Relaxed structures: Cmcm ScGe(010) on Fm-3m TaN(100)

5 cells of ScGe(010) on 8 of TaN(100), with [201] along [001]; the film is strained by +4.4% and −2.1% in the plane and +0.0% along its normal. The learned potential PET-MAD placed the film on the substrate, for up to three pairs of terminations. DFT then relaxed up to 6 Å on each side of the interface, with the rest of the substrate held and the rest of the film rigid, and the same atoms of each slab alone.

The interface (30 Ge, 48 N, 30 Sc and 48 Ta atoms), relaxed in r2SCAN+rVV10:
156
Lattice="6.2063 6.2063 0 -6.2063 6.2063 0 0 0 40.32" pbc="T T F"
N -0.277 3.003 7.037
N 2.826 3.003 7.037
N -3.381 6.106 7.037
N -0.277 6.106 7.037
N 2.826 6.106 7.037
N 5.929 6.106 7.037
N -0.277 9.209 7.037
N 2.826 9.209 7.037
Ta 1.272 1.448 7.398
Ta -1.831 4.551 7.398
Ta 1.272 4.551 7.398
Ta 4.376 4.551 7.398
Ta -1.831 7.654 7.398
Ta 1.272 7.654 7.398
Ta 4.376 7.654 7.398
Ta 1.272 10.757 7.398
Ta -0.238 3.025 9.323
Ta 2.865 3.025 9.323
Ta -3.341 6.128 9.323
Ta -0.238 6.128 9.323
Ta 2.865 6.128 9.323
Ta 5.969 6.128 9.323
Ta -0.238 9.231 9.323
Ta 2.865 9.231 9.323
N 1.314 1.476 9.574
N -1.789 4.58 9.574
N 1.314 4.58 9.574
N 4.418 4.579 9.574
N -1.789 7.683 9.574
N 1.314 7.683 9.574
N 4.418 7.683 9.574
N 1.314 10.786 9.574
N -0.301 3.011 11.578
N 2.802 3.011 11.578
N -3.404 6.114 11.578
N -0.301 6.114 11.578
N 2.802 6.114 11.578
N 5.905 6.114 11.578
N -0.301 9.217 11.578
N 2.802 9.217 11.578
Ta 1.259 1.462 11.789
Ta -1.844 4.565 11.789
Ta 1.259 4.565 11.789
Ta 4.362 4.565 11.789
Ta -1.844 7.668 11.789
Ta 1.259 7.668 11.789
Ta 4.362 7.668 11.789
Ta 1.259 10.771 11.789
Ta -0.071 3.183 13.769
Ta -0.164 6.086 13.778
Ta -3.193 6.227 13.755
Ta 2.954 6.3 13.827
N 4.713 7.69 13.823
Ta 2.969 9.096 13.822
Ta -3.208 9.173 13.765
Ta -0.16 9.354 13.779
Ta -0.098 12.182 13.787
N 1.358 1.467 14.011
N -1.764 4.562 14.019
N 4.398 4.624 14.03
N 1.528 4.65 13.976
N 1.266 7.718 14.04
N 1.547 10.764 13.985
N -1.638 7.712 14.128
Ta 4.379 7.694 15.896
N -0.14 2.955 15.972
N 2.875 2.974 16.025
N -3.241 6.119 16.03
N 5.945 6.088 15.986
N -0.161 6.189 16.046
N 2.822 6.181 16.017
N -0.237 9.291 16.037
N 2.946 9.322 16.006
Ta 1.336 4.576 16.147
Ta 1.346 10.796 16.169
Ta 1.38 1.409 16.275
Ta 4.385 4.543 16.278
Ta -1.699 4.624 16.279
Ta 1.311 7.766 16.297
Ta -1.738 7.696 16.382
N 4.484 7.675 17.997
Ta -0.385 3.182 18.133
Ta 0.019 0.146 18.182
Ta 3.136 5.974 18.161
Ta 2.756 8.996 18.194
Ta 3.038 3.186 18.309
N 1.368 4.584 18.299
Ta -0.285 5.989 18.319
Ta -3.353 6.225 18.349
Ta -0.094 9.163 18.349
N 1.389 10.783 18.314
N 1.373 1.779 18.443
N -2.011 4.513 18.476
N 1.376 7.394 18.464
N -1.437 10.858 18.481
N -1.728 7.696 18.622
Sc 0.92 2.414 20.548
Sc -2.688 4.081 20.597
Sc 1.839 6.773 20.568
Ge 4.484 7.699 20.595
Sc -0.756 11.314 20.602
Sc -1.73 7.697 20.741
Ge 3.091 3.969 21.118
Ge -0.342 5.235 21.132
Ge -4.152 6.271 21.091
Ge 0.699 9.119 21.101
Ge 0.069 0.828 22.871
Ge 1.382 4.598 22.906
Ge 2.695 8.364 22.875
Ge -2.307 5.842 22.952
Ge -1.141 9.557 22.954
Sc -1.056 3.314 23.342
Sc 3.821 5.878 23.344
Sc 1.38 10.8 23.347
Sc 0.196 7.14 23.381
Sc -3.641 8.261 23.376
Sc 0.142 0.872 25.634
Sc 1.383 4.596 25.634
Sc -2.34 5.837 25.634
Sc 2.625 8.32 25.634
Sc -1.099 9.561 25.634
Ge -1.1 3.355 26.119
Ge 3.865 5.838 26.119
Ge 0.141 7.079 26.119
Ge -3.583 8.32 26.119
Ge 1.382 10.803 26.119
Ge 0.762 2.735 27.915
Ge -2.962 3.976 27.915
Ge 2.003 6.459 27.915
Ge -1.72 7.7 27.915
Ge -0.479 11.424 27.915
Sc 3.244 3.976 28.4
Sc -0.479 5.217 28.4
Sc -4.203 6.458 28.4
Sc 4.486 7.7 28.4
Sc 0.762 8.941 28.4
Sc 0.758 2.736 30.66
Sc -2.965 3.977 30.66
Sc 2 6.46 30.66
Sc -1.724 7.701 30.66
Sc -0.483 11.425 30.66
Ge 3.24 3.977 31.129
Ge -0.484 5.219 31.129
Ge -4.208 6.46 31.129
Ge 4.481 7.701 31.129
Ge 0.757 8.942 31.129
Ge 0.136 0.88 33.045
Ge 1.377 4.604 33.045
Ge -2.346 5.845 33.045
Ge 2.619 8.327 33.045
Ge -1.105 9.569 33.045
Sc -1.105 3.361 33.266
Sc 3.86 5.844 33.266
Sc 0.136 7.085 33.266
Sc -3.587 8.326 33.266
Sc 1.378 10.809 33.266

The strained slab of Cmcm ScGe(010) alone (30 Ge and 30 Sc atoms), relaxed in r2SCAN+rVV10:
60
Lattice="6.2063 6.2063 0 -6.2063 6.2063 0 0 0 25.6" pbc="T T F"
Sc 0.729 2.758 6.518
Sc -2.995 4 6.518
Sc 1.97 6.482 6.518
Sc -1.754 7.723 6.518
Sc -0.513 11.447 6.518
Ge 3.211 4 6.718
Ge -0.513 5.241 6.718
Ge -4.237 6.483 6.718
Ge 4.452 7.724 6.718
Ge 0.729 8.965 6.718
Ge 0.108 0.896 8.696
Ge 1.349 4.62 8.696
Ge -2.375 5.861 8.696
Ge 2.59 8.343 8.696
Ge -1.134 9.585 8.696
Sc -1.133 3.378 9.128
Sc 3.832 5.861 9.128
Sc 0.108 7.102 9.128
Sc -3.616 8.343 9.128
Sc 1.349 10.826 9.128
Sc 0.108 0.894 11.417
Sc 1.35 4.618 11.417
Sc -2.374 5.859 11.417
Sc 2.591 8.342 11.417
Sc -1.133 9.583 11.417
Ge -1.134 3.377 11.902
Ge 3.831 5.86 11.902
Ge 0.107 7.101 11.902
Ge -3.616 8.342 11.902
Ge 1.349 10.825 11.902
Ge 0.728 2.757 13.698
Ge -2.995 3.998 13.698
Ge 1.97 6.481 13.698
Ge -1.754 7.722 13.698
Ge -0.513 11.446 13.698
Sc 3.211 3.998 14.182
Sc -0.513 5.239 14.182
Sc -4.237 6.48 14.182
Sc 4.452 7.722 14.182
Sc 0.728 8.963 14.182
Sc 0.725 2.758 16.442
Sc -2.999 3.999 16.442
Sc 1.966 6.482 16.442
Sc -1.758 7.723 16.442
Sc -0.517 11.447 16.442
Ge 3.206 3.999 16.912
Ge -0.518 5.241 16.912
Ge -4.241 6.482 16.912
Ge 4.447 7.723 16.912
Ge 0.724 8.964 16.912
Ge 0.102 0.902 18.827
Ge 1.344 4.626 18.827
Ge -2.38 5.867 18.827
Ge 2.585 8.35 18.827
Ge -1.139 9.591 18.827
Sc -1.139 3.383 19.049
Sc 3.826 5.866 19.049
Sc 0.103 7.107 19.049
Sc -3.621 8.348 19.049
Sc 1.344 10.831 19.049
